Relaxed point defects in Ge3As2Se6 (R-3m)

Each is one defect in a periodic cell, named by the atoms that it adds and removes. Nearby atoms may have rearranged, and its site needn't be the most stable one. Unless it was free, the lattice is the bulk crystal's, which may come from another functional.

Se in place of one As atom (As13Ge21Se43, charge +1), relaxed in r2SCAN+rVV10:
77
Lattice="-7.7361 -6.6996 0 1.934 -10.0495 0 -3.868 -2.2332 19.0284" pbc="T T T"
Ge -3.872 -13.407 0.002
Se -5.784 -14.498 1.64
Se -3.856 -4.467 1.645
Se 0.017 -11.15 1.65
Se -3.85 -11.14 1.668
Se -5.816 -7.805 1.688
Se -1.931 -7.794 1.669
Se 0.035 -4.452 1.673
Ge -5.719 -12.16 3.299
Ge -1.848 -12.153 3.291
Ge -7.613 -8.808 3.301
Ge -3.756 -8.837 3.311
Ge 0.099 -8.824 3.339
Ge -5.709 -5.482 3.309
Ge -1.828 -5.504 3.291
Se -3.802 -13.34 4.938
Se -5.764 -10.002 4.913
Se -1.887 -10 4.905
Se 0.054 -6.653 4.932
Se -7.683 -6.644 4.931
Se -3.81 -6.622 4.944
Se -1.849 -3.268 4.911
Se -3.623 -4.241 6.557
As -5.606 -14.368 6.686
As -7.532 -11.023 6.681
As -3.692 -10.958 6.676
As 0.21 -11.011 6.686
As -1.728 -7.663 6.69
As -5.626 -7.62 6.701
Se -7.651 -15.557 8.083
Se -5.724 -12.184 8.07
Se -1.889 -12.157 8.062
Se -7.662 -8.845 8.073
Se -3.799 -8.837 8.088
Se -1.83 -5.555 8.075
Se -5.74 -5.503 8.086
Se -3.955 -13.486 10.95
Se -2.009 -10.161 10.935
Se -2.017 -3.436 10.95
Se -7.826 -13.485 10.951
Se -5.879 -10.139 10.954
Se -7.809 -6.792 10.961
Se -3.944 -6.79 10.953
As -5.988 -14.698 12.345
As -7.942 -11.338 12.334
As -4.063 -11.333 12.328
As -9.88 -7.987 12.321
As -5.989 -7.986 12.34
As -2.123 -7.971 12.332
As -4.072 -4.64 12.335
Se -7.781 -15.68 14.112
Se -9.721 -12.346 14.102
Se -5.852 -12.339 14.113
Se -1.978 -12.333 14.119
Se -7.776 -8.988 14.128
Se -3.915 -8.981 14.117
Se -5.857 -5.631 14.111
Ge -7.831 -13.498 15.684
Ge -3.972 -13.503 15.686
Ge -5.905 -10.151 15.687
Ge -2.031 -10.161 15.678
Ge -9.768 -10.145 15.695
Ge -7.839 -6.812 15.694
Ge -3.959 -6.811 15.7
Se -9.687 -14.52 17.407
Se -5.804 -14.522 17.402
Se -7.751 -11.184 17.392
Se -3.862 -11.175 17.398
Se -9.679 -7.827 17.388
Se -5.824 -7.834 17.392
Se -3.872 -4.487 17.399
Ge -9.676 -12.29 18.986
Ge -5.797 -12.28 18.992
Ge -1.936 -12.272 19.017
Ge -7.718 -8.923 19.014
Ge -3.853 -8.934 19.014
Ge -5.812 -5.568 19.008

Se in place of one Ge atom (As14Ge20Se43, charge +2), relaxed in r2SCAN+rVV10:
77
Lattice="-7.7361 -6.6996 0 1.934 -10.0495 0 -3.868 -2.2332 19.0284" pbc="T T T"
Ge -1.96 -3.352 0.035
Ge -3.912 -13.335 0.067
Ge -3.837 -6.747 0.09
Se -5.661 -14.461 1.642
Se -3.714 -11.148 1.633
Se 0.129 -11.127 1.587
Se -1.819 -7.719 1.574
Se 0.148 -4.438 1.647
Se -5.648 -7.757 1.682
Se -3.715 -4.387 1.678
Ge -5.877 -12.271 3.276
Ge -1.972 -12.281 3.339
Ge -7.802 -8.966 3.332
Ge -5.908 -5.599 3.253
Ge -1.967 -5.551 3.31
Ge -3.985 -8.911 3.357
Ge -0.021 -8.926 3.415
Se -5.732 -9.998 4.846
Se -7.681 -6.641 4.812
Se -3.766 -13.333 4.946
Se -1.823 -9.997 4.95
Se -3.752 -6.652 4.923
Se 0.108 -6.682 4.874
Se -1.826 -3.303 4.926
As -5.966 -14.529 6.643
As -4.004 -11.296 6.633
As -4.018 -4.497 6.65
As -7.876 -11.075 6.733
As -0.189 -11.088 6.668
As -2.075 -7.745 6.691
As -5.812 -7.853 6.802
Se -7.666 -15.584 8.086
Se -5.715 -12.289 8.068
Se -1.901 -12.165 8.061
Se -7.59 -8.915 8.14
Se -3.796 -8.796 8.107
Se -5.732 -5.559 8.059
Se -1.855 -5.473 8.105
Se -7.72 -13.566 10.887
Se -3.943 -13.424 10.935
Se -5.737 -10.078 10.909
Se -1.81 -10.128 10.92
Se -7.694 -6.778 10.895
Se -3.987 -6.634 10.916
Se -1.93 -3.328 10.969
As -5.992 -14.615 12.219
As -5.822 -7.868 12.181
As -4.087 -11.254 12.335
As -1.833 -8.036 12.311
As -9.776 -7.932 12.293
As -4.168 -4.614 12.351
As -7.995 -11.092 12.485
Se -7.823 -15.536 14.022
Se -5.726 -12.292 14.095
Se -9.624 -12.234 14.143
Se -7.709 -9.064 14.07
Se -3.8 -8.951 14.136
Se -5.771 -5.61 14.124
Se -1.863 -12.258 14.185
Ge -5.854 -10.13 15.641
Ge -2.033 -10.084 15.646
Ge -3.923 -13.467 15.651
Ge -7.831 -13.448 15.711
Ge -9.741 -10.102 15.694
Ge -3.983 -6.756 15.664
Se -7.957 -6.878 16.011
Se -9.527 -14.468 17.442
Se -7.642 -11.107 17.43
Se -3.758 -11.134 17.419
Se -9.562 -7.816 17.422
Se -3.782 -4.44 17.387
Se -5.688 -14.423 17.47
Se -5.64 -7.855 17.463
Ge -2.056 -12.352 19.008
Ge -9.716 -12.294 18.954
Ge -5.888 -12.302 18.975
Ge -3.93 -8.989 19.011

Se in place of one Ge atom (As14Ge20Se43, charge +1, atomic moments summing to 0.7 μB), relaxed in r2SCAN+rVV10:
77
Lattice="-7.7361 -6.6996 0 1.934 -10.0495 0 -3.868 -2.2332 19.0284" pbc="T T T"
Ge -1.964 -3.381 0.005
Ge -3.907 -13.355 0.067
Ge -3.846 -6.753 0.079
Se -3.707 -11.157 1.633
Se 0.149 -11.11 1.614
Se -1.773 -7.766 1.642
Se -5.645 -14.471 1.688
Se -5.635 -7.77 1.684
Se -3.719 -4.417 1.672
Se 0.14 -4.423 1.676
Ge -5.877 -12.296 3.302
Ge -1.962 -12.291 3.344
Ge -7.788 -8.957 3.319
Ge -3.938 -8.893 3.348
Ge -5.853 -5.585 3.288
Ge -1.954 -5.593 3.304
Ge -0.034 -8.908 3.361
Se -3.753 -13.322 4.939
Se -5.696 -9.982 4.904
Se -1.814 -10.001 4.928
Se -7.623 -6.657 4.898
Se -3.739 -6.672 4.922
Se 0.118 -6.667 4.875
Se -1.813 -3.308 4.91
As -0.125 -11.112 6.65
As -5.898 -14.549 6.651
As -3.997 -11.194 6.67
As -7.866 -11.12 6.715
As -5.875 -7.835 6.683
As -2.059 -7.786 6.682
As -4.007 -4.428 6.673
Se -5.741 -5.49 8.047
Se -7.614 -15.611 8.069
Se -5.7 -12.229 8.074
Se -1.846 -12.2 8.068
Se -7.608 -8.896 8.084
Se -3.764 -8.816 8.099
Se -1.846 -5.493 8.098
Se -7.705 -13.571 10.859
Se -3.976 -13.402 10.949
Se -1.804 -10.163 10.888
Se -5.727 -10.051 10.899
Se -7.723 -6.792 10.904
Se -4.086 -6.593 10.889
Se -1.933 -3.334 10.975
As -6.006 -14.607 12.231
As -1.814 -8.035 12.22
As -5.831 -7.866 12.179
As -4.105 -11.23 12.35
As -9.766 -7.918 12.276
As -4.23 -4.616 12.366
As -8.04 -11.08 12.512
Se -7.892 -15.52 13.953
Se -5.728 -12.287 14.103
Se -9.633 -12.234 14.144
Se -7.736 -9.065 14.093
Se -5.797 -5.607 14.145
Se -1.884 -12.27 14.197
Se -3.819 -8.943 14.151
Ge -2.059 -10.092 15.647
Ge -7.84 -13.437 15.722
Ge -3.915 -13.447 15.658
Ge -9.765 -10.106 15.703
Ge -5.852 -10.12 15.653
Ge -4.003 -6.768 15.711
Se -8.073 -6.85 15.915
Se -9.526 -14.477 17.442
Se -7.652 -11.135 17.42
Se -3.763 -11.138 17.423
Se -3.789 -4.448 17.412
Se -5.709 -14.463 17.47
Se -9.555 -7.848 17.452
Se -5.624 -7.847 17.474
Ge -9.719 -12.298 18.988
Ge -5.897 -12.343 18.971
Ge -2.058 -12.331 19.004
Ge -3.895 -8.961 19.012

As in place of one Se atom (As15Ge21Se41, charge -1), loosely relaxed in r2SCAN+rVV10:
77
Lattice="-7.7361 -6.6996 0 1.934 -10.0495 0 -3.868 -2.2332 19.0284" pbc="T T T"
Se -5.804 -14.5 1.672
Se -3.856 -11.153 1.675
Se 0.004 -11.15 1.672
Se -5.794 -7.803 1.674
Se -1.93 -7.803 1.669
Se -3.859 -4.442 1.672
Se 0.008 -4.438 1.665
Ge -5.696 -12.178 3.311
Ge -1.836 -12.176 3.3
Ge -7.634 -8.822 3.314
Ge -3.766 -8.826 3.311
Ge 0.108 -8.832 3.317
Ge -5.703 -5.487 3.317
Ge -1.833 -5.483 3.315
Se -5.756 -9.997 4.941
Se -1.893 -9.998 4.944
Se 0.042 -6.65 4.943
Se -7.696 -6.644 4.935
Se -3.828 -6.642 4.936
Se -3.829 -13.346 4.951
Se -1.887 -3.303 4.951
As -5.586 -14.343 6.684
As -7.54 -11.007 6.673
As -3.672 -10.998 6.68
As 0.188 -11.004 6.685
As -5.599 -7.654 6.686
As -1.725 -7.658 6.676
As -3.652 -4.304 6.682
Se -7.685 -15.546 8.086
Se -5.732 -12.2 8.084
Se -1.857 -12.194 8.084
Se -7.668 -8.858 8.074
Se -3.814 -8.84 8.08
Se -5.734 -5.498 8.09
Se -1.858 -5.503 8.078
As -7.864 -6.812 10.793
Se -7.818 -13.505 10.941
Se -5.887 -10.142 10.939
Se -2.027 -10.115 10.927
Se -1.968 -3.447 10.913
Se -3.947 -13.488 10.958
Se -3.985 -6.777 10.965
As -9.685 -7.911 12.179
As -6.085 -7.929 12.238
As -6.031 -14.742 12.251
As -7.912 -11.332 12.329
As -4.05 -11.314 12.333
As -2.15 -8.005 12.352
As -4.059 -4.609 12.352
Se -7.79 -15.684 14.124
Se -9.718 -12.334 14.114
Se -5.866 -12.311 14.141
Se -7.799 -8.982 14.119
Se -3.891 -8.99 14.143
Se -5.845 -5.633 14.116
Se -2.049 -12.359 14.186
Ge -7.812 -13.508 15.7
Ge -3.925 -13.474 15.658
Ge -5.909 -10.169 15.671
Ge -9.791 -10.122 15.664
Ge -2.046 -10.143 15.657
Ge -7.834 -6.796 15.707
Ge -3.968 -6.792 15.692
Se -9.694 -14.525 17.415
Se -5.853 -14.541 17.428
Se -7.745 -11.166 17.406
Se -3.881 -11.173 17.418
Se -9.67 -7.84 17.418
Se -5.817 -7.817 17.412
Se -3.879 -4.471 17.416
Ge -7.713 -15.619 19.011
Ge -9.673 -12.287 18.999
Ge -5.799 -12.27 19.006
Ge -1.931 -12.273 19.012
Ge -7.733 -8.926 19.007
Ge -3.854 -8.934 19.024
Ge -5.802 -5.583 19.013

As in place of one Ge atom (As15Ge20Se42, charge +1), relaxed in r2SCAN+rVV10:
77
Lattice="-7.7361 -6.6996 0 1.934 -10.0495 0 -3.868 -2.2332 19.0284" pbc="T T T"
Ge -3.868 -13.4 -0.002
Ge -1.939 -10.045 0.001
As 1.928 -10.039 0.001
Ge -3.866 -6.705 0.005
Ge 0.003 -6.688 0.001
Se -5.786 -14.541 1.608
Se -3.852 -11.163 1.65
Se 0.041 -11.148 1.614
Se -5.815 -7.802 1.614
Se -1.927 -7.809 1.646
Se -3.848 -4.46 1.643
Se 0.021 -4.459 1.647
Ge -1.873 -12.202 3.344
Ge -5.699 -12.147 3.341
Ge -7.652 -8.824 3.314
Ge -3.737 -8.838 3.34
Ge 0.09 -8.845 3.328
Ge -5.694 -5.484 3.319
Ge -1.831 -5.476 3.307
Se -3.801 -13.351 4.886
Se -5.764 -10.011 4.9
Se -1.901 -10.004 4.901
Se -7.681 -6.651 4.915
Se -3.815 -6.654 4.919
Se 0.052 -6.667 4.91
Se -1.888 -3.301 4.921
As -5.634 -14.367 6.701
As -7.545 -11.006 6.688
As -3.684 -11 6.694
As 0.223 -11.016 6.681
As -5.593 -7.623 6.687
As -1.742 -7.631 6.674
As -3.667 -4.283 6.67
Se -7.63 -15.535 8.057
Se -5.729 -12.198 8.077
Se -1.85 -12.186 8.064
Se -7.66 -8.86 8.076
Se -3.781 -8.857 8.072
Se -5.728 -5.505 8.082
Se -1.858 -5.499 8.066
Se -3.93 -13.492 10.947
Se -3.932 -6.797 10.949
Se -7.802 -13.497 10.963
Se -5.887 -10.145 10.96
Se -2.009 -10.139 10.953
Se -7.818 -6.813 10.969
Se -2.033 -3.462 10.974
As -4.076 -11.361 12.346
As -9.9 -7.967 12.345
As -5.994 -7.991 12.34
As -2.142 -7.975 12.341
As -4.037 -4.616 12.325
As -6.01 -14.697 12.352
As -7.93 -11.354 12.355
Se -7.774 -15.697 14.108
Se -9.716 -12.331 14.12
Se -5.853 -12.344 14.107
Se -1.983 -12.348 14.113
Se -7.763 -8.996 14.122
Se -3.902 -8.987 14.125
Se -5.863 -5.647 14.144
Ge -7.845 -13.506 15.718
Ge -3.975 -13.504 15.709
Ge -2.019 -10.161 15.712
Ge -9.77 -10.143 15.708
Ge -5.941 -10.146 15.684
Ge -7.803 -6.774 15.682
Ge -3.975 -6.834 15.69
Se -9.683 -14.54 17.384
Se -5.813 -14.542 17.382
Se -7.737 -11.19 17.38
Se -3.845 -11.198 17.419
Se -9.706 -7.853 17.415
Se -5.81 -7.838 17.379
Se -3.875 -4.464 17.414
Ge -9.679 -12.292 19.022
Ge -5.807 -5.585 19.026

Ge in place of one Se atom (As14Ge22Se41, charge -2), loosely relaxed in r2SCAN+rVV10:
77
Lattice="-7.7361 -6.6996 0 1.934 -10.0495 0 -3.868 -2.2332 19.0284" pbc="T T T"
Se -5.811 -14.499 1.707
Se -3.858 -11.158 1.704
Se 0.006 -11.156 1.699
Se -5.782 -7.799 1.704
Se -1.93 -7.798 1.694
Se -3.858 -4.437 1.705
Se 0.011 -4.428 1.693
Ge -5.698 -12.181 3.308
Ge -1.835 -12.183 3.302
Ge -7.647 -8.825 3.331
Ge -3.774 -8.83 3.312
Ge 0.114 -8.833 3.335
Ge -5.707 -5.503 3.321
Ge -1.835 -5.484 3.31
Se -3.835 -13.344 4.988
Se -5.749 -9.993 4.969
Se -1.895 -10.005 4.976
Se 0.048 -6.658 4.97
Se -7.703 -6.646 4.96
Se -3.835 -6.644 4.961
Se -1.877 -3.306 4.971
As -5.581 -14.337 6.694
As -7.554 -11.011 6.687
As -3.674 -11.002 6.678
As 0.176 -11.02 6.714
As -5.59 -7.663 6.691
As -1.713 -7.676 6.686
As -3.666 -4.322 6.705
Se -7.684 -15.561 8.129
Se -5.738 -12.206 8.095
Se -1.862 -12.2 8.108
Se -7.676 -8.864 8.115
Se -3.816 -8.834 8.086
Se -5.694 -5.481 8.096
Se -1.854 -5.514 8.092
Ge -7.843 -6.795 10.518
Se -7.805 -13.506 10.927
Se -5.879 -10.123 10.916
Se -2.054 -10.12 10.916
Se -1.981 -3.473 10.906
Se -3.976 -13.493 10.957
Se -3.995 -6.793 10.973
As -9.624 -7.886 12.045
As -6.007 -14.748 12.112
As -6.099 -7.893 12.1
As -7.914 -11.352 12.336
As -4.065 -11.277 12.318
As -2.172 -8.03 12.359
As -4.048 -4.591 12.366
Se -9.713 -12.337 14.101
Se -5.89 -12.308 14.148
Se -7.802 -8.986 14.149
Se -3.89 -8.984 14.142
Se -5.837 -5.624 14.143
Se -7.792 -15.691 14.165
Se -2.055 -12.367 14.2
Ge -3.9 -13.471 15.636
Ge -5.945 -10.166 15.637
Ge -9.765 -10.09 15.629
Ge -2.03 -10.115 15.634
Ge -7.798 -13.539 15.673
Ge -7.843 -6.793 15.684
Ge -3.994 -6.779 15.681
Se -9.69 -14.523 17.44
Se -7.738 -11.153 17.43
Se -9.671 -7.844 17.431
Se -5.801 -7.812 17.427
Se -3.886 -4.471 17.44
Se -5.863 -14.542 17.459
Se -3.88 -11.173 17.464
Ge -7.708 -15.613 19.009
Ge -9.674 -12.287 18.99
Ge -5.789 -12.256 18.997
Ge -1.948 -12.266 19.003
Ge -7.736 -8.933 19
Ge -3.856 -8.944 19.012
Ge -5.796 -5.584 19.007

Ge in place of one As atom (As13Ge22Se42, charge -1), loosely relaxed in r2SCAN+rVV10:
77
Lattice="-7.7361 -6.6996 0 1.934 -10.0495 0 -3.868 -2.2332 19.0284" pbc="T T T"
Ge -3.871 -13.398 0.01
Ge -5.805 -10.052 0.001
Ge -1.934 -10.053 0.012
Ge -7.736 -6.701 0.016
Ge -3.879 -6.708 0.015
Ge -0.004 -6.699 0.013
Ge -1.932 -3.356 0.011
Se -5.793 -14.499 1.611
Se -3.859 -11.156 1.621
Se 0.013 -11.15 1.612
Se -5.775 -7.802 1.608
Se -1.912 -7.801 1.617
Se -3.852 -4.44 1.617
Se 0.014 -4.445 1.617
Ge -1.825 -12.182 3.34
Ge 0.102 -8.836 3.336
Ge -5.715 -5.489 3.331
Ge -1.838 -5.477 3.324
Ge -5.673 -12.178 3.354
Ge -7.652 -8.851 3.356
Ge -3.79 -8.82 3.355
Se -3.81 -13.344 4.901
Se -5.751 -10.003 4.883
Se -1.875 -9.998 4.901
Se -7.687 -6.637 4.898
Se -3.829 -6.642 4.905
Se 0.037 -6.638 4.893
Se -1.868 -3.295 4.881
As -5.58 -14.382 6.699
As -7.566 -11.023 6.728
As -3.662 -10.987 6.733
As 0.129 -11.002 6.714
As -5.623 -7.657 6.695
As -1.704 -7.607 6.706
Ge -3.688 -4.309 6.669
Se -7.65 -15.539 8.064
Se -5.687 -12.203 8.074
Se -1.851 -12.079 8.074
Se -7.686 -8.87 8.082
Se -3.812 -8.806 8.078
Se -5.756 -5.525 8.086
Se -1.755 -5.523 8.083
Se -3.923 -13.48 10.94
Se -5.867 -10.136 10.944
Se -3.939 -6.776 10.939
Se -2 -3.433 10.946
Se -7.789 -13.494 10.953
Se -2.007 -10.107 10.959
Se -7.823 -6.793 10.956
As -7.937 -11.337 12.349
As -4.061 -11.332 12.343
As -9.861 -7.98 12.349
As -6 -7.985 12.344
As -4.07 -4.631 12.348
As -6.014 -14.681 12.358
As -2.134 -7.98 12.355
Se -7.785 -15.683 14.088
Se -9.71 -12.325 14.093
Se -5.848 -12.332 14.091
Se -1.98 -12.333 14.094
Se -7.786 -8.984 14.081
Se -3.915 -8.983 14.09
Se -5.843 -5.638 14.096
Ge -7.837 -13.502 15.705
Ge -3.966 -13.502 15.709
Ge -9.775 -10.152 15.705
Ge -5.903 -10.157 15.718
Ge -2.037 -10.157 15.715
Ge -7.834 -6.805 15.717
Ge -3.971 -6.803 15.706
Se -9.674 -14.533 17.359
Se -5.813 -14.529 17.355
Se -7.741 -11.174 17.361
Se -3.882 -11.179 17.358
Se -9.679 -7.834 17.359
Se -5.808 -7.827 17.352
Se -3.877 -4.473 17.359
